Relaxed structures: Pna21 BeSiN2(100) on Pbam PbZrO3(011)

3 cells of BeSiN2(100) on 1 of PbZrO3(011), with [010] along [100]; the film is strained by +2.5% and +2.5% in the plane and −0.8% along its normal. The learned potential PET-MAD placed the film on the substrate, for up to three pairs of terminations. DFT then relaxed up to 6 Å on each side of the interface, with the rest of the substrate held and the rest of the film rigid, and the same atoms of each slab alone.

The interface (42 Be, 84 N, 72 O, 24 Pb, 42 Si and 24 Zr atoms), relaxed in r2SCAN+rVV10:
288
Lattice="5.8805 0 0 0 14.369 0 0 0 50.4" pbc="T T F"
O 1.962 10.779 6.613
O 0.887 3.331 6.924
Pb 0.787 1.227 7.356
Pb 1.995 8.685 7.351
O 4.571 1.221 8.029
Zr 1.446 4.715 8.176
O 3.116 5.752 8.228
Zr 1.52 11.809 8.177
O 4.006 8.548 8.264
O 5.697 12.729 8.606
O 0.09 5.978 8.762
O 2.853 13.033 8.925
O 1.382 10.15 9.31
Pb 4.3 3.116 9.538
Zr 4.314 6.905 9.453
Zr 4.43 14.151 9.473
O 1.877 3.508 9.718
Pb 4.558 10.308 9.723
O 0.413 0.813 10.12
O 3.366 1.279 10.558
O 2.672 7.774 10.658
O 5.533 8.262 10.678
O 4.085 5.456 11.078
Zr 1.476 2.117 11.238
Zr 1.469 9.303 11.273
Pb 1.137 13.052 11.34
Pb 1.73 5.789 11.386
O 4.64 13.194 11.432
O 3.015 10.55 11.893
O 0.057 10.751 11.871
O 5.811 3.183 12.111
O 2.872 3.146 12.514
O 1.622 0.632 12.717
Pb 4.129 0.967 12.949
Zr 4.46 4.531 12.933
Pb 4.649 8.094 12.909
Zr 4.36 11.719 12.928
O 1.176 8.431 13.143
O 2.759 5.789 13.483
O 5.699 6.011 13.637
O 0.182 12.675 13.914
O 3.122 12.897 14.068
O 4.705 10.255 14.409
Pb 1.752 3.35 14.603
Zr 1.52 6.967 14.623
Pb 1.231 10.592 14.643
Zr 1.42 14.155 14.619
O 4.259 3.685 14.835
O 2.94 1.213 15.138
O 0 1.095 15.308
O 2.94 8.07 15.609
O 0 7.952 15.779
O 1.319 5.481 16.082
Zr 4.46 2.199 16.294
Pb 4.692 5.816 16.314
Zr 4.36 9.38 16.298
Pb 4.172 12.943 16.274
O 1.764 13.28 16.508
O 0.182 10.638 16.849
O 3.122 10.86 17.003
O 2.759 3.154 17.279
O 5.699 3.377 17.434
O 4.116 0.735 17.774
Pb 1.709 1.071 18.008
Zr 1.52 4.634 17.984
Pb 1.189 8.198 17.968
Zr 1.42 11.816 17.989
O 4.562 8.533 18.2
O 0 6.062 18.503
O 2.94 5.944 18.673
O 0 12.919 18.974
O 2.94 12.801 19.145
O 1.622 10.33 19.447
Pb 4.649 3.423 19.64
Zr 4.36 7.048 19.659
Pb 4.129 10.665 19.68
Zr 4.46 14.229 19.664
O 1.176 3.759 19.873
O 2.759 1.118 20.214
O 5.699 1.34 20.368
O 0.182 8.003 20.645
O 3.122 8.225 20.799
O 4.705 5.584 21.14
Zr 1.42 9.483 21.349
Pb 1.752 13.047 21.333
Zr 1.52 2.295 21.354
Pb 1.231 5.92 21.373
O 4.292 13.38 21.544
O 2.957 10.921 21.804
O 0.034 10.8 22.105
O 3.003 3.391 22.296
O 5.868 3.341 22.435
O 1.338 0.864 22.861
Pb 4.734 1.155 22.971
Zr 4.407 4.684 23.037
Pb 4.179 8.153 22.969
Zr 4.402 11.886 22.973
O 1.735 8.609 23.24
O 0.054 6.174 23.46
O 3.007 6.151 23.727
O 2.753 12.916 23.829
O 5.748 13.099 24.074
O 3.905 10.525 24.537
Pb 1.514 10.832 24.533
Zr 1.571 14.34 24.743
Pb 1.312 3.632 24.821
Zr 1.378 7.125 24.797
O 4.739 3.697 25.083
O 3.216 1.09 25.168
O 0.098 1.252 25.462
O 5.64 8.253 25.587
O 0.919 5.608 25.912
Pb 4.67 13.056 26.079
O 5.822 11.172 26.177
Pb 4.462 5.876 26.326
Zr 4.549 9.701 26.302
Zr 4.315 2.062 26.411
O 1.968 13.191 26.544
O 2.576 8.322 26.558
O 2.615 3.318 26.805
Si 2.18 8.596 28.181
Si 2.042 13.45 28.18
N 5.016 0.851 28.26
Si 2.214 3.832 28.31
N 2.104 0.776 28.414
N 5 10.18 28.408
N 2.098 10.306 28.36
N 2.176 5.511 28.483
N 5.082 5.512 28.468
Be 5.02 13.574 28.663
Be 5.122 3.94 28.785
Be 5.106 8.604 28.801
Si 0.632 1.392 29.024
N 0.704 3.163 28.984
N 0.729 7.903 28.959
Si 0.603 10.919 28.99
N 0.599 12.735 28.961
N 3.511 12.801 29.034
Si 0.703 6.134 29.074
N 3.569 7.948 29.119
Be 3.536 10.904 29.086
Be 3.542 1.354 29.163
N 3.624 3.183 29.17
Be 3.589 6.136 29.185
N 0.58 0.826 30.719
N 0.597 10.413 30.721
Be 0.612 13.363 30.739
Si 3.522 13.354 30.73
N 3.585 0.755 30.815
Be 0.664 3.813 30.801
Si 3.579 3.793 30.81
N 0.626 5.621 30.782
Be 0.669 8.605 30.769
Si 3.545 8.582 30.762
N 3.568 10.347 30.816
N 3.602 5.552 30.866
N 5.02 7.969 31.513
N 4.986 12.744 31.502
Be 2.084 1.366 31.56
Si 5.038 1.38 31.568
N 2.122 3.205 31.573
N 5.033 3.165 31.552
Be 2.103 6.166 31.589
Si 5.057 6.188 31.578
N 2.114 8.003 31.573
Be 2.077 10.957 31.555
Si 5.031 10.964 31.555
N 2.092 12.794 31.557
N 2.066 0.775 33.248
N 5.065 0.826 33.216
Si 2.094 3.794 33.213
Be 5.038 3.779 33.215
N 2.066 5.565 33.248
N 5.065 5.616 33.216
Si 2.094 8.584 33.213
Be 5.038 8.569 33.215
N 2.066 10.354 33.248
N 5.065 10.405 33.216
Si 2.094 13.373 33.213
Be 5.038 13.359 33.215
Si 0.628 1.397 34.036
Be 3.566 1.39 34.039
N 0.654 3.17 34.003
N 3.537 3.218 34.036
Si 0.628 6.186 34.036
Be 3.566 6.179 34.039
N 0.654 7.959 34.003
N 3.537 8.008 34.036
Si 0.628 10.976 34.036
Be 3.566 10.969 34.039
N 0.654 12.749 34.003
N 3.537 12.797 34.036
N 0.596 0.824 35.678
N 3.592 0.772 35.714
Be 0.625 3.786 35.679
Si 3.57 3.789 35.68
N 0.596 5.613 35.678
N 3.592 5.562 35.714
Be 0.625 8.576 35.679
Si 3.57 8.579 35.68
N 0.596 10.403 35.678
N 3.592 10.352 35.714
Be 0.625 13.366 35.679
Si 3.57 13.369 35.68
Be 2.097 1.386 36.502
Si 5.034 1.397 36.502
N 2.126 3.222 36.499
N 5.008 3.167 36.468
Be 2.097 6.176 36.502
Si 5.034 6.186 36.502
N 2.126 8.012 36.499
N 5.008 7.956 36.468
Be 2.097 10.965 36.502
Si 5.034 10.976 36.502
N 5.008 12.746 36.468
N 2.126 12.802 36.499
N 5.065 0.826 38.145
Si 2.094 3.794 38.143
Be 5.038 3.779 38.144
N 5.065 5.616 38.145
Si 2.094 8.584 38.143
Be 5.038 8.569 38.144
N 5.065 10.405 38.145
Si 2.094 13.373 38.143
Be 5.038 13.359 38.144
N 2.066 0.775 38.178
N 2.066 5.565 38.178
N 2.066 10.354 38.178
N 0.654 3.17 38.933
N 0.654 7.959 38.933
N 0.654 12.749 38.933
Si 0.628 1.397 38.965
Be 3.566 1.39 38.969
N 3.537 3.218 38.965
Si 0.628 6.186 38.965
Be 3.566 6.179 38.969
N 3.537 8.008 38.965
Si 0.628 10.976 38.965
Be 3.566 10.969 38.969
N 3.537 12.797 38.965
N 0.605 0.819 40.619
N 3.587 0.763 40.649
Be 0.631 3.763 40.617
Si 3.566 3.768 40.614
N 0.605 5.609 40.619
N 3.587 5.553 40.649
Be 0.631 8.553 40.617
Si 3.566 8.558 40.614
N 3.587 10.342 40.649
N 0.605 10.399 40.619
Be 0.631 13.342 40.617
Si 3.566 13.348 40.614
Be 2.115 1.43 41.33
N 5.024 3.149 41.344
Be 2.115 6.219 41.33
N 5.024 7.938 41.344
Be 2.115 11.009 41.33
N 5.024 12.728 41.344
Si 5.025 1.403 41.395
N 2.113 3.222 41.424
Si 5.025 6.192 41.395
N 2.113 8.011 41.424
Si 5.025 10.982 41.395
N 2.113 12.801 41.424
N 5.06 0.79 43.087
N 5.06 5.579 43.087
N 5.06 10.369 43.087
N 2.11 0.724 43.232
Si 2.181 3.729 43.158
Be 4.998 3.747 43.207
N 2.11 5.514 43.232
Si 2.181 8.518 43.158
Be 4.998 8.536 43.207
N 2.11 10.303 43.232
Si 2.181 13.308 43.158
Be 4.998 13.326 43.207
Si 0.649 1.497 43.604
Be 3.576 1.558 43.629
Si 0.649 6.287 43.604
Be 3.576 6.348 43.629
Si 0.649 11.076 43.604
Be 3.576 11.138 43.629
N 0.657 3.132 43.779
N 3.594 3.123 43.808
N 0.657 7.921 43.779
N 3.594 7.913 43.808
N 0.657 12.711 43.779
N 3.594 12.703 43.808

The strained slab of Pna21 BeSiN2(100) alone (42 Be, 84 N and 42 Si atoms), relaxed in r2SCAN+rVV10:
168
Lattice="5.8805 0 0 0 14.369 0 0 0 28.8" pbc="T T F"
N 2.06 0.733 6.703
N 5.005 0.726 6.675
N 2.061 5.523 6.703
N 5.005 5.515 6.675
N 2.061 10.312 6.703
N 5.005 10.305 6.675
Be 5.017 3.949 6.845
Be 5.017 8.738 6.846
Be 5.017 13.528 6.846
Si 2.069 3.889 6.876
Si 2.069 8.678 6.876
Si 2.068 13.468 6.876
Si 0.538 1.334 7.319
Be 3.599 1.342 7.292
N 0.61 3.124 7.274
Si 0.539 6.123 7.319
Be 3.6 6.132 7.292
N 0.61 7.913 7.274
Si 0.539 10.913 7.32
Be 3.6 10.922 7.292
N 0.609 12.703 7.274
N 3.536 3.181 7.397
N 3.536 7.971 7.397
N 3.536 12.76 7.397
N 0.604 0.832 9.06
N 3.574 0.761 9.138
Be 0.606 3.826 9.128
Si 3.571 3.801 9.089
N 0.604 5.622 9.06
N 3.574 5.551 9.138
Be 0.606 8.616 9.128
Si 3.571 8.59 9.089
N 3.574 10.341 9.138
N 0.604 10.412 9.061
Be 0.606 13.405 9.128
Si 3.571 13.38 9.089
N 5.014 3.166 9.835
N 5.014 7.955 9.835
N 5.013 12.745 9.835
Be 2.085 1.374 9.867
Si 5.032 1.379 9.868
N 2.112 3.218 9.87
Be 2.086 6.163 9.867
Si 5.033 6.168 9.868
N 2.111 8.008 9.87
Be 2.086 10.953 9.867
Si 5.032 10.958 9.868
N 2.111 12.798 9.87
N 5.061 0.829 11.524
Si 2.09 3.797 11.522
Be 5.034 3.782 11.524
N 5.061 5.619 11.524
Si 2.09 8.586 11.522
Be 5.034 8.572 11.524
N 5.061 10.408 11.524
Si 2.09 13.376 11.522
Be 5.034 13.362 11.524
N 2.062 0.778 11.557
N 2.062 5.568 11.557
N 2.062 10.357 11.557
Si 0.624 1.4 12.345
Be 3.562 1.393 12.348
N 0.65 3.172 12.312
N 3.533 3.221 12.345
Si 0.624 6.189 12.345
Be 3.562 6.182 12.348
N 0.65 7.962 12.312
N 3.533 8.011 12.345
Si 0.624 10.979 12.345
Be 3.562 10.972 12.348
N 0.65 12.752 12.312
N 3.533 12.8 12.345
N 0.592 0.827 13.987
N 3.588 0.775 14.023
Be 0.621 3.789 13.987
Si 3.566 3.792 13.988
N 0.592 5.616 13.987
N 3.588 5.565 14.023
Be 0.621 8.579 13.987
Si 3.566 8.582 13.988
N 0.592 10.406 13.987
N 3.588 10.355 14.023
Be 0.621 13.369 13.987
Si 3.566 13.372 13.988
Be 2.093 1.389 14.811
Si 5.03 1.4 14.811
N 2.122 3.225 14.808
N 5.004 3.17 14.777
Be 2.093 6.178 14.811
Si 5.03 6.189 14.811
N 2.122 8.015 14.808
N 5.004 7.959 14.777
Be 2.093 10.968 14.811
Si 5.03 10.979 14.811
N 5.004 12.749 14.777
N 2.122 12.805 14.808
N 2.062 0.778 16.487
N 5.061 0.829 16.454
Si 2.09 3.797 16.451
Be 5.034 3.782 16.453
N 2.062 5.568 16.487
N 5.061 5.619 16.454
Si 2.09 8.586 16.451
Be 5.034 8.572 16.453
N 2.062 10.357 16.487
N 5.061 10.408 16.454
Si 2.09 13.376 16.451
Be 5.034 13.362 16.453
N 0.65 3.172 17.241
N 0.65 7.962 17.241
N 0.65 12.752 17.241
Si 0.624 1.4 17.274
Be 3.562 1.393 17.278
N 3.533 3.221 17.274
Si 0.624 6.189 17.274
Be 3.562 6.182 17.278
N 3.533 8.011 17.274
Si 0.624 10.979 17.274
Be 3.562 10.972 17.278
N 3.533 12.8 17.274
N 0.601 0.822 18.927
Be 0.627 3.766 18.926
Si 3.562 3.771 18.922
N 0.601 5.612 18.927
Be 0.627 8.556 18.926
Si 3.562 8.561 18.922
N 0.601 10.402 18.927
Be 0.627 13.345 18.926
Si 3.562 13.351 18.922
N 3.583 0.766 18.958
N 3.583 5.556 18.958
N 3.583 10.345 18.958
Be 2.111 1.433 19.639
Be 2.111 6.222 19.639
Be 2.111 11.012 19.639
Si 5.021 1.406 19.703
N 2.109 3.225 19.733
N 5.019 3.152 19.653
Si 5.021 6.195 19.703
N 5.019 7.941 19.653
N 2.109 8.014 19.733
Si 5.021 10.985 19.703
N 5.019 12.731 19.653
N 2.109 12.804 19.733
N 5.056 0.793 21.395
N 5.056 5.582 21.395
N 5.056 10.372 21.395
N 2.106 0.727 21.541
Si 2.177 3.732 21.467
Be 4.994 3.75 21.516
N 2.106 5.517 21.541
Si 2.177 8.521 21.467
Be 4.994 8.539 21.516
N 2.106 10.306 21.541
Si 2.177 13.311 21.467
Be 4.994 13.329 21.516
Si 0.645 1.5 21.912
Be 3.572 1.561 21.938
Si 0.645 6.29 21.912
Be 3.572 6.351 21.938
Si 0.645 11.079 21.912
Be 3.572 11.141 21.938
N 0.653 3.135 22.088
N 3.59 3.127 22.117
N 0.653 7.924 22.088
N 3.59 7.916 22.117
N 0.653 12.714 22.088
N 3.59 12.706 22.117
